Relaxed structures from a DFT study of these cases:
- an O vacancy with added 2 Cl near the interface of amorphous SiO2 on amorphous InGaZnO4 (model 2)
- an O vacancy near the interface of amorphous SiO2 on amorphous InGaZnO4 (model 2)

They can include metastable forms and reference structures, such as a clean host or a free molecule. Learned potentials proposed many of the starting structures, and made any amorphous part.

A periodic cell (Cl2Ga20In20O149Si35Zn20, charge +1, net moment 1 μB), relaxed in r2SCAN:
246
Lattice="11 0 0 0 11 0 0 0 26.7144" pbc="T T T"
O 4.688 3.198 0.039
In 10.96 9.028 0.004
O 3.445 9.078 0.036
In 8.395 5.875 0.119
Zn 8.988 1.177 0.229
O 6.959 1.519 0.179
Zn 10.703 3.536 0.621
O 7.173 4.026 0.595
O 6.611 6.945 0.71
Zn 5.85 0.203 0.888
O 6.739 9.512 0.874
O 9.712 10.536 0.943
Ga 2.511 10.504 1.069
Zn 2.669 7.568 1.195
O 9.691 7.779 1.223
O 4.209 0.021 1.74
O 3.941 6.248 1.708
O 9.538 2.406 1.8
Zn 2.336 2.523 1.757
O 1.454 9.148 1.809
O 1.017 4.059 2.025
O 9.083 5.34 2.085
O 1.608 0.814 2.153
In 8.457 9.231 2.195
Zn 10.716 6.59 2.318
Zn 10.554 0.704 2.421
In 7.897 3.46 2.566
In 5.716 6.658 2.592
O 3.49 3.289 3.035
O 1.485 6.823 2.954
In 2.826 5.229 3.172
O 6.625 2.011 3.352
O 7.477 7.643 3.411
Ga 4.597 10.243 3.395
O 8.963 10.794 3.489
Ga 1.701 8.576 3.62
O 6.774 5.085 3.665
O 3.607 8.722 3.695
O 6.39 10.179 3.746
In 0.072 3.555 3.799
Ga 8.513 6.005 3.815
Zn 4.846 2.378 4.01
Zn 1.946 0.806 4.234
O 0.17 1.588 4.251
O 3.9 0.59 4.446
Ga 7.406 0.658 4.358
O 9.162 4.085 4.375
O 10.085 6.778 4.381
O 4.474 6.232 4.458
O 0.972 9.977 4.623
Zn 10.098 0.016 5.128
O 1.583 4.632 5.052
Zn 6.949 8.679 5.08
Ga 5.783 5.151 5.352
Ga 3.792 7.683 5.487
O 1.895 7.755 5.541
O 8.658 1.32 5.596
O 4.644 3.614 5.611
In 0.334 6.338 5.997
O 5.094 8.98 5.982
O 8.435 9.529 6.003
Ga 2.817 3.583 6.074
O 6.774 6.799 6.149
O 6.201 0.976 6.222
O 2.412 1.765 6.199
In 9.002 3.249 6.332
In 4.354 0.033 6.449
O 7.061 4.295 6.476
Ga 1.165 9.464 6.454
O 0.03 10.934 6.931
O 9.601 5.375 7.017
O 4.098 6.625 7.124
Zn 7.888 0.45 7.24
Zn 6.134 2.709 7.231
O 10.936 3.046 7.169
Ga 0.908 1.501 7.309
O 2.775 9.816 7.254
Ga 7.835 5.868 7.352
O 10.968 8.274 7.41
Zn 5.67 7.754 7.503
Ga 9.184 8.874 7.494
O 2.881 4.027 7.855
O 8.063 2.34 8.07
O 1.168 6.054 8.084
Zn 10.901 4.546 8.376
Ga 3.044 5.815 8.372
O 4.516 0.524 8.544
O 8.418 7.511 8.506
O 8.518 10.216 8.653
Zn 3.448 2.378 8.784
O 1.763 1.444 8.939
O 5.372 3.052 9.005
O 7.209 5.481 9.089
O 5.582 8.719 9.086
In 3.652 9.596 9.123
Ga 0.769 7.692 9.165
O 2.73 7.566 9.595
Zn 10.127 10.63 9.747
O 10.19 1.559 9.809
Ga 8.687 2.647 9.772
O 9.561 4.39 9.931
Ga 5.851 4.582 9.901
O 0.697 9.46 9.899
Ga 8.8 6.252 9.96
O 4.058 5.34 10.065
In 7.341 9.028 10.131
In 5.396 1.152 10.349
O 10.629 6.756 10.284
Ga 0.864 2.055 10.406
O 7.29 1.969 10.824
O 1.428 3.79 10.841
O 3.672 2.271 11.001
O 3.649 10.473 11.021
Zn 0.066 5.055 11.216
Ga 3.643 7 11.228
O 9.01 9.954 11.294
Ga 3.268 4.101 11.374
O 8.119 7.306 11.398
O 6.317 10.466 11.398
O 6.387 4.725 11.628
In 1.664 10.022 11.671
O 5.329 7.565 11.83
O 1.204 1.052 11.879
In 7.929 0.58 12.34
O 2.733 5.727 12.323
O 2.8 8.33 12.367
Cl 9.583 2.443 12.506
In 4.737 9.453 12.542
In 9.359 8.56 12.793
In 6.833 6.345 12.904
Zn 6.349 3.392 13.004
O 4.244 3.639 13.016
In 2.742 1.79 13.079
Cl 10.628 5.975 13.252
O 0.383 9.05 13.326
Zn 1.555 7.213 13.37
O 6.386 1.573 13.609
O 2.304 10.762 13.813
O 7.726 4.624 13.95
O 8.639 10.416 13.941
O 8.219 7.502 14.218
In 3.508 5.116 14.271
O 5.274 10.308 14.273
O 5.27 6.414 14.459
Si 1.083 10.008 14.541
O 10.046 3.101 14.576
O 2.206 3.208 14.637
Si 5.55 0.782 14.785
O 4.089 1.562 15.013
Si 8.752 3.965 15.043
O 10.943 10.954 15.14
O 2.221 6.547 15.155
Si 9.383 10.595 15.376
O 1.518 8.995 15.713
Si 3.159 2.659 15.818
Si 5.304 7.315 15.837
Si 8.108 7.953 15.805
O 7.71 3.052 15.912
O 4.021 8.28 15.895
O 6.542 8.322 15.961
O 9.193 9.123 16.048
O 9.564 4.951 16.068
O 6.261 0.904 16.236
O 4.111 3.978 16.188
Si 2.505 7.812 16.167
O 8.847 0.699 16.384
Si 7.616 1.662 16.715
O 5.221 6.212 17.032
O 8.301 6.893 16.996
O 2.419 2.083 17.089
Si 4.779 4.743 17.507
Si 9.226 5.661 17.472
O 2.345 7.523 17.73
O 5.981 3.887 18.075
O 0.418 0.835 18.305
O 7.685 2.018 18.29
O 10.472 6.243 18.319
O 8.461 4.631 18.438
Si 1.714 1.818 18.516
O 3.63 4.801 18.616
Si 7.371 3.516 18.824
O 1.239 3.201 19.203
Si 2.505 7.902 19.3
O 9.8 9.761 19.323
O 2.831 1.069 19.428
O 2.963 9.427 19.539
Si 10.712 0.098 19.575
Si 10.81 6.562 19.882
O 3.612 6.987 20.019
O 1.09 7.538 19.969
Si 3.769 5.392 20.133
O 9.789 1.164 20.385
O 7.25 3.526 20.418
Si 2.542 10.763 20.357
Si 1.198 3.947 20.649
O 0.084 5.132 20.616
O 9.642 7.44 20.596
O 0.948 10.695 20.558
O 5.233 5.161 20.709
Si 9.236 9.005 20.689
O 2.622 4.652 20.981
O 7.641 9.087 21.011
Si 6.35 4.318 21.499
Si 9.315 0.623 21.847
O 0.973 2.787 21.757
O 3.243 10.942 21.785
O 9.793 10.024 21.882
O 7.697 0.572 21.963
Si 7.148 10.048 22.25
O 5.587 3.179 22.337
O 5.554 9.936 22.282
O 7.2 5.349 22.369
O 9.989 1.546 22.979
Si 4.296 10.668 22.971
Si 0.434 2.26 23.183
O 9.55 4.996 23.424
O 8.657 7.385 23.355
Si 8.165 5.844 23.565
O 4.831 1.026 23.673
O 7.752 9.737 23.728
Si 5.171 2.597 23.752
O 1.346 1.219 24.05
O 3.641 9.754 24.124
O 0.452 3.502 24.197
O 3.809 3.329 24.28
O 0.888 6.013 24.289
Si 8.779 8.648 24.364
Si 10.726 4.896 24.5
O 6.362 2.914 24.814
O 3.214 7.244 24.826
O 10.241 9.112 24.79
O 7.511 5.628 24.996
Si 3.913 8.646 25.267
Si 1.997 6.349 25.415
O 5.521 8.438 25.382
Si 1.137 1.265 25.67
Si 3.369 3.514 25.813
O 8.086 8.192 25.788
O 2.633 4.935 26.01
O 10.199 4.912 26.056
O 10.723 1.857 26.181
O 2.313 2.327 26.328
O 1.439 10.795 26.265
Si 6.309 2.982 26.435
Si 6.646 8.287 26.509
O 1.262 7.169 26.599

A periodic cell (Cl2Ga20In20O149Si35Zn20, charge +1, net moment 1 μB), relaxed in r2SCAN:
246
Lattice="11 0 0 0 11 0 0 0 26.7144" pbc="T T T"
O 4.767 3.184 0.026
In 0.009 9.047 0.026
In 8.442 5.844 0.095
O 3.527 9.07 0.111
O 7.028 1.505 0.213
Zn 9.048 1.198 0.251
Zn 10.773 3.542 0.596
O 7.246 4.018 0.589
O 6.69 6.931 0.716
Zn 5.914 0.19 0.935
O 6.825 9.512 0.874
O 9.769 10.567 0.977
Ga 2.559 10.525 1.085
Zn 2.69 7.586 1.226
O 9.738 7.825 1.254
Zn 2.388 2.546 1.739
O 3.98 6.257 1.688
O 4.249 0.067 1.754
O 9.6 2.46 1.82
O 1.467 9.184 1.807
O 1.073 4.092 1.993
O 9.123 5.368 2.1
O 1.65 0.848 2.156
In 8.51 9.267 2.233
Zn 10.739 6.616 2.334
Zn 10.604 0.736 2.434
In 7.936 3.491 2.59
In 5.749 6.676 2.58
O 1.511 6.86 2.946
O 3.511 3.315 3.046
In 2.844 5.257 3.148
O 6.649 2.051 3.352
O 7.5 7.677 3.416
Ga 4.607 10.279 3.414
O 8.968 10.86 3.514
Ga 1.686 8.619 3.629
In 0.061 3.609 3.736
O 6.8 5.116 3.664
O 3.598 8.762 3.678
O 6.406 10.226 3.731
Ga 8.535 6.041 3.836
Zn 4.871 2.404 4.005
Zn 1.957 0.857 4.244
O 0.186 1.657 4.247
Ga 7.411 0.712 4.394
O 9.192 4.146 4.425
O 4.48 6.266 4.428
O 10.096 6.829 4.413
O 3.909 0.627 4.466
O 0.963 10.037 4.609
O 1.569 4.678 5.02
Zn 10.098 0.113 5.128
Zn 6.951 8.718 5.066
Ga 5.8 5.213 5.35
Ga 3.771 7.72 5.446
O 1.869 7.818 5.532
O 8.672 1.434 5.627
O 4.672 3.651 5.605
O 5.079 9.023 5.942
Ga 2.823 3.651 6.007
In 0.315 6.363 6.039
O 8.382 9.612 6.028
O 6.762 6.838 6.13
O 6.206 1.001 6.181
O 2.364 1.858 6.157
In 9.059 3.354 6.43
In 4.374 0.034 6.456
O 7.073 4.351 6.484
Ga 1.127 9.528 6.451
O 0.014 0.029 6.892
Zn 6.123 2.754 7.143
O 9.572 5.424 7.148
O 4.118 6.661 7.055
Zn 7.896 0.478 7.228
O 2.742 9.896 7.249
Ga 0.869 1.603 7.269
Ga 7.785 5.93 7.405
O 10.904 8.374 7.439
O 10.907 3.166 7.461
Zn 5.644 7.824 7.469
Ga 9.097 8.905 7.524
O 2.902 4.073 7.791
O 1.259 6.197 7.989
O 7.963 2.36 8.085
Ga 3.061 5.868 8.285
O 4.522 0.616 8.544
O 8.214 7.572 8.49
Zn 3.443 2.406 8.634
Zn 0.004 4.777 8.702
O 8.422 10.248 8.679
O 1.774 1.414 8.872
O 5.424 3.122 8.953
O 7.107 5.453 9.144
O 5.406 8.729 9.073
Ga 0.657 7.748 9.188
In 3.542 9.738 9.16
O 2.601 7.786 9.632
O 10.073 1.529 9.826
Ga 8.548 2.571 9.795
O 10.484 6.461 9.847
Zn 9.924 10.605 9.916
Ga 5.655 4.649 9.97
O 3.917 5.507 10.001
Ga 8.686 6.099 10.055
In 7.196 8.923 10.067
O 0.475 9.442 10.111
Ga 0.775 2.1 10.209
In 5.262 1.215 10.461
O 9.145 4.227 10.488
O 3.817 2.785 10.587
O 1.019 3.934 10.593
O 7.224 1.985 10.958
O 3.532 10.699 11.039
Ga 3.514 7.17 11.181
Ga 2.791 4.26 11.265
O 8.748 9.77 11.316
O 6.119 10.418 11.293
O 7.934 7.189 11.374
O 1.272 1.317 11.752
O 6.015 4.657 11.778
In 1.53 10.266 11.769
Zn 10.409 4.146 11.943
O 5.176 7.698 11.861
O 2.668 5.92 12.28
O 2.701 8.585 12.416
In 7.593 0.256 12.47
Zn 7.085 3.244 12.609
In 4.58 9.605 12.59
Cl 9.625 1.378 12.771
In 6.536 6.355 12.825
In 9.198 8.406 12.799
O 2.985 3.455 12.92
Cl 10.597 6.307 12.905
O 6.075 1.684 13.244
Zn 1.525 7.387 13.352
O 0.19 9.145 13.365
In 1.454 2.191 13.646
O 8.252 4.261 13.748
O 10.765 3.53 13.782
O 1.731 0.125 14.008
O 8.023 7.149 14.126
O 8.281 9.984 14.057
In 3.204 5.024 14.267
O 5.306 10.477 14.264
O 5.079 6.189 14.459
Si 5.402 1.047 14.593
Si 0.724 10.059 14.653
Si 9.425 3.745 14.755
O 3.928 1.637 14.951
O 2.058 6.606 15.113
O 2.047 3.411 15.32
O 10.489 10.763 15.389
Si 9 10.146 15.512
O 8.82 2.473 15.619
Si 7.982 7.497 15.726
O 3.938 8.292 15.664
O 1.434 9.073 15.701
O 6.309 1.54 15.843
Si 5.121 7.203 15.768
O 10.004 4.754 15.918
O 6.474 8.034 15.941
Si 3.271 2.643 16.029
O 9.11 8.613 16.032
Si 2.425 7.878 16.089
O 4.348 3.866 16.237
Si 7.782 1.592 16.511
O 8.246 0.052 16.578
O 8.22 6.319 16.784
O 4.866 6.27 17.057
O 2.757 1.867 17.306
Si 9.471 5.417 17.299
Si 4.914 4.73 17.505
O 2.369 7.623 17.658
O 6.396 4.299 17.861
O 7.673 2.072 18.047
O 10.531 6.291 18.163
O 0.564 0.756 18.35
O 8.939 4.321 18.349
Si 1.866 1.723 18.634
Si 7.571 3.55 18.684
O 3.91 4.483 18.728
O 1.341 3.144 19.192
Si 2.562 7.855 19.248
O 9.839 9.721 19.299
Si 10.792 0.021 19.584
O 3.053 9.346 19.619
O 2.891 1.011 19.663
Si 10.845 6.537 19.756
O 3.665 6.854 19.836
O 1.144 7.482 19.904
Si 3.853 5.292 20.145
O 7.287 3.575 20.259
O 9.871 1.107 20.376
O 0.104 5.095 20.474
O 9.675 7.391 20.501
Si 2.582 10.643 20.473
Si 1.227 3.927 20.613
O 0.981 10.552 20.592
Si 9.268 8.953 20.657
O 5.266 5.183 20.864
O 2.638 4.645 20.973
O 7.677 9.032 21.005
Si 6.469 4.303 21.457
O 0.969 2.798 21.745
Si 9.372 0.569 21.833
O 7.752 0.524 21.934
O 9.825 9.962 21.863
O 3.233 10.795 21.918
Si 7.202 10.004 22.246
O 5.8 3.12 22.322
O 7.376 5.316 22.29
O 5.607 9.896 22.311
O 10.035 1.501 22.968
Si 4.37 10.634 23.035
Si 0.468 2.244 23.175
O 8.761 7.38 23.339
O 9.672 5.001 23.393
Si 8.278 5.831 23.525
O 4.918 1.025 23.648
Si 5.3 2.584 23.733
O 7.812 9.711 23.727
O 1.39 1.205 24.035
O 0.509 3.476 24.206
O 3.743 9.789 24.247
O 3.942 3.342 24.251
O 0.99 5.996 24.29
Si 8.856 8.636 24.361
Si 10.818 4.893 24.494
O 6.472 2.876 24.823
O 10.303 9.129 24.805
O 7.6 5.599 24.943
O 3.288 7.257 24.865
Si 3.995 8.64 25.342
Si 2.076 6.345 25.434
O 5.598 8.415 25.416
Si 1.207 1.264 25.659
Si 3.463 3.507 25.78
O 8.165 8.154 25.781
O 2.724 4.923 25.997
O 10.265 4.92 26.042
O 10.797 1.853 26.197
O 2.396 2.324 26.29
O 1.513 10.797 26.263
Si 6.386 2.959 26.44
Si 6.738 8.277 26.524
O 1.314 7.158 26.607

A periodic cell (Cl2Ga20In20O149Si35Zn20), relaxed in r2SCAN:
246
Lattice="11 0 0 0 11 0 0 0 26.7144" pbc="T T T"
O 4.759 3.179 0.011
In 8.383 5.749 0.037
In 0.017 9.049 0.059
O 6.999 1.438 0.194
O 3.576 9.051 0.19
Zn 9.031 1.182 0.252
O 7.252 3.936 0.523
Zn 10.753 3.533 0.607
O 6.694 6.871 0.706
O 6.86 9.467 0.873
Zn 5.923 0.125 0.982
O 9.772 10.57 0.975
Ga 2.567 10.529 1.115
Zn 2.69 7.573 1.258
O 9.768 7.857 1.301
O 3.983 6.229 1.664
O 4.246 0.093 1.779
O 9.571 2.441 1.793
Zn 2.376 2.547 1.751
O 1.46 9.193 1.812
O 1.049 4.088 2.002
O 9.088 5.352 2.05
O 1.64 0.851 2.169
Zn 10.742 6.575 2.302
In 8.535 9.268 2.262
Zn 10.592 0.748 2.444
In 7.925 3.474 2.584
In 5.743 6.663 2.569
O 1.521 6.85 2.926
O 3.535 3.324 3.005
In 2.863 5.254 3.162
O 6.634 2.054 3.367
O 7.489 7.673 3.396
Ga 4.595 10.299 3.443
O 8.958 10.895 3.504
O 6.792 5.098 3.642
Ga 1.66 8.62 3.624
O 3.581 8.781 3.655
O 6.402 10.244 3.702
In 0.074 3.618 3.771
Ga 8.52 6.028 3.799
Zn 4.859 2.426 4.028
Zn 1.938 0.86 4.271
O 0.177 1.661 4.256
O 10.097 6.815 4.333
Ga 7.396 0.719 4.419
O 9.181 4.13 4.395
O 4.495 6.282 4.378
O 3.888 0.646 4.486
O 0.931 10.043 4.603
O 1.581 4.668 5.028
Zn 6.944 8.724 5.041
Zn 10.079 0.11 5.144
Ga 5.794 5.214 5.349
Ga 3.776 7.745 5.396
O 1.864 7.827 5.477
O 8.664 1.436 5.645
O 4.634 3.684 5.603
O 5.086 9.05 5.91
O 8.406 9.63 5.947
In 0.313 6.39 5.969
Ga 2.812 3.658 6.084
O 6.787 6.81 6.073
O 6.205 1.006 6.196
O 2.363 1.855 6.22
In 9.047 3.344 6.435
Ga 1.105 9.514 6.44
In 4.345 0.073 6.483
O 7.079 4.332 6.469
O 0.012 0.016 6.916
O 4.126 6.654 6.933
O 9.614 5.416 7.021
Zn 6.154 2.753 7.196
O 2.728 9.851 7.223
Zn 7.894 0.512 7.268
Ga 0.885 1.565 7.348
O 10.909 3.125 7.45
Ga 7.848 5.94 7.37
Zn 5.665 7.79 7.402
O 10.871 8.336 7.369
Ga 9.076 8.91 7.456
O 2.851 4.125 7.859
O 1.306 6.222 7.886
O 8.037 2.338 8.163
Ga 3.131 5.956 8.277
O 8.157 7.595 8.375
O 4.447 0.559 8.546
Zn 0.111 4.728 8.523
O 8.41 10.22 8.648
Zn 3.369 2.517 8.809
O 1.719 1.405 8.981
O 5.434 3.059 8.951
O 5.388 8.616 9.04
O 7.32 5.313 9.087
Ga 0.657 7.634 9.12
In 3.554 9.647 9.12
O 2.618 7.665 9.611
O 4.312 5.738 9.733
O 10.514 6.245 9.703
Ga 8.503 2.491 9.918
Ga 5.767 4.606 9.877
Zn 9.904 10.504 9.896
O 10 1.419 9.988
In 7.191 8.823 10.013
Ga 8.778 5.851 10.13
O 0.4 9.267 10.066
In 5.244 1.275 10.364
Ga 0.718 1.931 10.395
O 9.08 4.08 10.745
O 3.696 2.634 10.774
O 0.983 3.743 10.811
O 3.419 10.561 10.998
O 7.131 1.949 11.14
Ga 3.804 7.007 11.07
O 6.075 10.404 11.094
O 8.134 7.107 11.335
O 8.697 9.712 11.304
Ga 2.676 3.844 11.614
O 6.159 4.707 11.68
In 1.528 10.003 11.725
O 1.016 1.037 11.944
O 5.401 7.739 11.864
Zn 10.454 4.063 12.088
O 3.19 5.578 12.208
In 7.515 0.082 12.446
O 2.84 8.304 12.373
In 4.58 9.619 12.486
Zn 7.119 3.3 12.669
In 9.319 8.348 12.74
In 6.775 6.322 12.787
Cl 10.914 6.298 12.762
Cl 9.28 1.496 13.04
O 0.18 9.167 13.18
Zn 2.034 6.821 13.323
O 2.615 3.298 13.359
O 5.589 0.212 13.575
O 5.475 2.918 13.777
O 8.286 4.37 13.819
In 1.222 1.829 13.889
O 10.768 3.481 13.9
O 2.016 10.759 14.011
O 8.219 7.151 14.132
O 8.396 9.906 14.066
In 3.995 4.569 14.153
O 5.404 6.119 14.417
Si 0.878 9.77 14.543
Si 5.385 1.505 14.578
Si 9.463 3.855 14.829
O 2.506 6.169 15.097
O 3.969 1.369 15.331
O 10.728 10.589 15.331
O 1.387 8.519 15.418
O 4.016 8.199 15.529
Si 9.177 10.116 15.479
O 6.541 1.507 15.693
Si 5.243 7.152 15.69
Si 8.056 7.542 15.711
O 1.581 2.402 15.814
O 8.923 2.636 15.778
O 6.531 8.089 15.846
O 10.028 4.925 15.943
Si 2.561 7.557 15.954
O 9.184 8.62 16.113
Si 3.079 2.327 16.278
O 3.953 3.805 16.251
O 8.522 0.116 16.528
Si 7.925 1.603 16.5
O 8.137 6.37 16.805
O 4.938 6.173 16.938
Si 9.384 5.466 17.322
Si 4.757 4.653 17.44
O 2.477 7.522 17.554
O 6.2 4.039 17.719
O 3.134 1.851 17.798
O 7.684 1.99 18.054
O 10.422 6.307 18.231
O 8.767 4.345 18.293
O 0.686 0.773 18.49
Si 7.447 3.486 18.605
O 3.84 4.606 18.743
Si 1.966 1.737 18.896
Si 2.573 7.886 19.126
O 1.389 3.186 19.309
O 9.789 9.781 19.337
O 2.985 9.421 19.434
Si 10.814 0.02 19.644
Si 10.84 6.585 19.778
O 3.681 6.976 19.847
O 1.152 7.516 19.777
O 2.804 1.038 20.096
O 7.15 3.558 20.177
Si 3.857 5.412 20.156
O 9.932 1.132 20.452
O 0.126 5.166 20.525
O 9.723 7.456 20.575
O 0.927 10.388 20.65
Si 2.524 10.514 20.555
Si 1.262 4.018 20.694
Si 9.268 9.001 20.706
O 5.288 5.304 20.841
O 2.665 4.769 21.03
O 7.679 9.06 21.059
Si 6.454 4.355 21.404
O 0.989 2.903 21.834
Si 9.39 0.606 21.898
O 9.811 9.994 21.931
O 7.768 0.553 22.012
O 3.172 10.334 21.994
O 7.472 5.309 22.179
O 5.754 3.239 22.318
Si 7.232 10.022 22.318
O 5.644 9.892 22.404
O 10.051 1.552 23.023
Si 4.345 10.578 23.055
Si 0.488 2.289 23.233
O 8.776 7.364 23.337
O 4.733 1.101 23.397
O 9.714 4.993 23.388
Si 8.304 5.806 23.473
Si 5.219 2.603 23.671
O 7.844 9.701 23.792
O 1.409 1.22 24.054
O 3.9 3.377 24.251
O 0.542 3.497 24.291
O 0.999 6.025 24.3
Si 8.884 8.598 24.386
O 3.844 9.9 24.42
Si 10.837 4.916 24.518
O 6.398 2.742 24.784
O 10.328 9.091 24.829
O 7.574 5.526 24.857
O 3.277 7.319 24.866
Si 2.086 6.38 25.443
O 5.623 8.358 25.438
Si 4.031 8.653 25.412
Si 1.219 1.265 25.682
Si 3.45 3.529 25.79
O 8.192 8.064 25.788
O 2.736 4.958 26.001
O 10.259 4.94 26.052
O 10.798 1.837 26.204
O 2.385 2.349 26.307
O 1.548 10.8 26.274
Si 6.358 2.881 26.403
Si 6.769 8.227 26.538
O 1.32 7.174 26.62

A periodic cell (Cl2Ga20In20O149Si35Zn20), relaxed in r2SCAN:
246
Lattice="11 0 0 0 11 0 0 0 26.7144" pbc="T T T"
O 4.771 3.177 0.028
In 0.028 9.059 0.049
In 8.418 5.779 0.053
O 7.02 1.464 0.217
O 3.571 9.061 0.18
Zn 9.048 1.194 0.254
Zn 10.774 3.536 0.605
O 7.256 3.976 0.555
O 6.724 6.901 0.719
O 6.875 9.493 0.879
Zn 5.944 0.156 1.015
O 9.789 10.579 0.977
Ga 2.575 10.539 1.116
Zn 2.696 7.59 1.264
O 9.775 7.855 1.284
O 4.003 6.259 1.677
O 4.257 0.089 1.788
O 9.584 2.456 1.792
Zn 2.387 2.562 1.758
O 1.466 9.204 1.818
O 1.066 4.106 1.993
O 9.115 5.371 2.064
O 1.655 0.864 2.166
Zn 10.762 6.596 2.309
In 8.551 9.274 2.26
Zn 10.605 0.76 2.445
In 7.943 3.495 2.594
In 5.764 6.69 2.581
O 1.535 6.87 2.937
O 3.543 3.343 3.013
In 2.882 5.278 3.171
O 6.642 2.065 3.347
O 7.509 7.695 3.417
Ga 4.601 10.31 3.46
O 8.972 10.889 3.512
Ga 1.666 8.639 3.639
O 6.81 5.127 3.656
O 3.583 8.796 3.678
O 6.41 10.254 3.713
In 0.094 3.645 3.766
Ga 8.542 6.052 3.811
Zn 4.872 2.438 4.031
O 0.185 1.685 4.237
Zn 1.952 0.883 4.277
Ga 7.406 0.735 4.407
O 9.201 4.161 4.4
O 4.505 6.313 4.402
O 10.115 6.838 4.359
O 3.905 0.663 4.497
O 0.943 10.067 4.614
O 1.588 4.704 5.021
Zn 10.096 0.144 5.143
Zn 6.954 8.745 5.068
Ga 5.804 5.243 5.356
Ga 3.775 7.771 5.425
O 1.861 7.852 5.506
O 8.673 1.464 5.613
O 4.649 3.71 5.589
O 5.086 9.078 5.93
In 0.315 6.409 6.009
O 8.399 9.649 6.005
Ga 2.825 3.682 6.056
O 6.772 6.858 6.117
O 6.212 1.033 6.189
O 2.355 1.888 6.175
In 9.064 3.378 6.421
In 4.363 0.097 6.505
O 7.085 4.372 6.472
Ga 1.114 9.558 6.461
O 0.023 0.068 6.911
O 4.114 6.699 6.983
O 9.591 5.457 7.072
Zn 7.906 0.521 7.243
Zn 6.171 2.779 7.197
O 2.736 9.898 7.247
Ga 0.893 1.625 7.328
O 10.925 3.192 7.449
Ga 7.811 5.961 7.404
Zn 5.646 7.84 7.446
O 10.884 8.395 7.423
Ga 9.076 8.932 7.517
O 2.864 4.144 7.823
O 1.277 6.244 7.938
O 8.057 2.375 8.084
Ga 3.097 5.952 8.281
O 8.185 7.605 8.457
O 4.494 0.589 8.579
Zn 0.049 4.787 8.596
O 8.397 10.261 8.682
Zn 3.426 2.559 8.789
O 1.782 1.457 8.932
O 5.431 3.097 8.936
O 7.204 5.397 9.129
O 5.384 8.683 9.077
Ga 0.642 7.713 9.168
In 3.542 9.723 9.164
O 2.582 7.757 9.624
Ga 8.549 2.545 9.821
O 4.149 5.689 9.831
O 10.486 6.354 9.772
O 10.071 1.494 9.874
Ga 5.682 4.621 9.918
Zn 9.879 10.582 9.945
Ga 8.712 5.989 10.108
In 7.165 8.909 10.066
O 0.38 9.352 10.145
Ga 0.772 2.021 10.318
In 5.224 1.311 10.443
O 9.077 4.165 10.634
O 3.71 2.747 10.767
O 0.981 3.833 10.779
O 7.212 1.959 10.974
O 3.436 10.624 11.047
Ga 3.645 7.059 11.097
O 8.67 9.777 11.342
O 6.038 10.451 11.253
O 7.999 7.16 11.373
Ga 2.692 3.978 11.582
O 6.029 4.644 11.754
In 1.504 10.138 11.78
O 1.148 1.191 11.877
O 5.251 7.69 11.872
Zn 10.397 4.057 12.019
O 2.883 5.755 12.253
O 2.717 8.427 12.381
In 7.484 0.226 12.499
Zn 7.109 3.236 12.585
In 4.536 9.572 12.556
Cl 9.489 1.423 12.832
In 6.615 6.313 12.807
In 9.201 8.405 12.79
Cl 10.629 6.272 12.854
O 6.053 1.728 13.311
O 2.704 3.408 13.338
Zn 1.611 7.181 13.272
O 0.17 9.069 13.336
In 1.212 1.976 13.829
O 8.162 4.316 13.804
O 10.684 3.528 13.872
O 1.846 10.903 14.002
O 8.041 7.181 14.145
O 8.296 9.994 14.08
O 5.337 10.457 14.203
In 3.414 5.027 14.307
O 5.189 6.201 14.472
Si 5.398 1.012 14.626
Si 0.759 9.919 14.631
Si 9.344 3.79 14.8
O 3.943 1.564 15.071
O 2.107 6.478 15.096
O 10.564 10.736 15.332
Si 9.061 10.157 15.504
O 3.911 8.25 15.649
O 8.758 2.52 15.669
O 1.604 2.608 15.732
Si 7.974 7.555 15.733
O 1.346 8.893 15.716
Si 5.149 7.223 15.773
O 6.326 1.413 15.893
O 9.911 4.82 15.949
O 6.464 8.106 15.955
O 9.139 8.628 16.05
Si 3.11 2.42 16.148
Si 2.415 7.764 16.069
O 3.932 3.925 16.211
Si 7.791 1.559 16.544
O 8.375 0.065 16.612
O 8.133 6.392 16.823
O 4.867 6.232 17.019
Si 9.362 5.458 17.323
Si 4.766 4.684 17.444
O 3.142 1.826 17.633
O 6.226 4.079 17.641
O 2.377 7.503 17.64
O 7.672 2.023 18.087
O 10.451 6.286 18.192
O 8.752 4.379 18.343
O 0.714 0.742 18.429
Si 7.42 3.524 18.606
Si 2.01 1.712 18.779
O 3.916 4.542 18.786
O 1.424 3.149 19.237
Si 2.535 7.856 19.209
O 9.859 9.74 19.31
O 2.985 9.379 19.504
Si 10.845 0.018 19.608
Si 10.819 6.535 19.766
O 3.662 6.927 19.862
O 1.125 7.475 19.874
O 2.892 1.024 19.952
O 7.071 3.608 20.161
Si 3.846 5.369 20.188
O 9.921 1.112 20.391
O 0.093 5.09 20.47
O 9.677 7.408 20.53
Si 2.56 10.559 20.543
Si 1.246 3.954 20.637
Si 9.28 8.974 20.667
O 0.963 10.476 20.658
O 2.625 4.724 21.012
O 5.231 5.306 20.964
O 7.689 9.057 21.014
Si 6.433 4.359 21.444
Si 9.4 0.584 21.846
O 0.989 2.828 21.771
O 9.825 9.971 21.886
O 7.779 0.542 21.959
O 3.202 10.478 21.991
O 7.468 5.306 22.203
O 5.793 3.192 22.338
Si 7.24 10.016 22.277
O 5.65 9.889 22.37
O 10.06 1.519 22.981
Si 4.379 10.589 23.066
Si 0.494 2.259 23.196
O 8.783 7.378 23.327
O 9.724 5.011 23.377
O 4.827 1.071 23.507
Si 8.316 5.821 23.482
Si 5.269 2.598 23.713
O 7.855 9.711 23.753
O 1.413 1.209 24.043
O 0.545 3.488 24.228
O 3.933 3.368 24.262
O 1.019 6.012 24.304
Si 8.891 8.618 24.371
O 3.832 9.855 24.379
Si 10.851 4.905 24.501
O 6.445 2.796 24.816
O 10.337 9.108 24.816
O 7.604 5.555 24.878
O 3.299 7.294 24.885
O 5.632 8.374 25.448
Si 4.037 8.644 25.411
Si 2.097 6.367 25.456
Si 1.226 1.265 25.671
Si 3.467 3.52 25.797
O 8.2 8.103 25.778
O 2.745 4.944 26.014
O 10.274 4.923 26.036
O 10.807 1.848 26.189
O 2.397 2.342 26.298
O 1.55 10.802 26.273
Si 6.379 2.909 26.435
Si 6.785 8.253 26.543
O 1.328 7.17 26.625
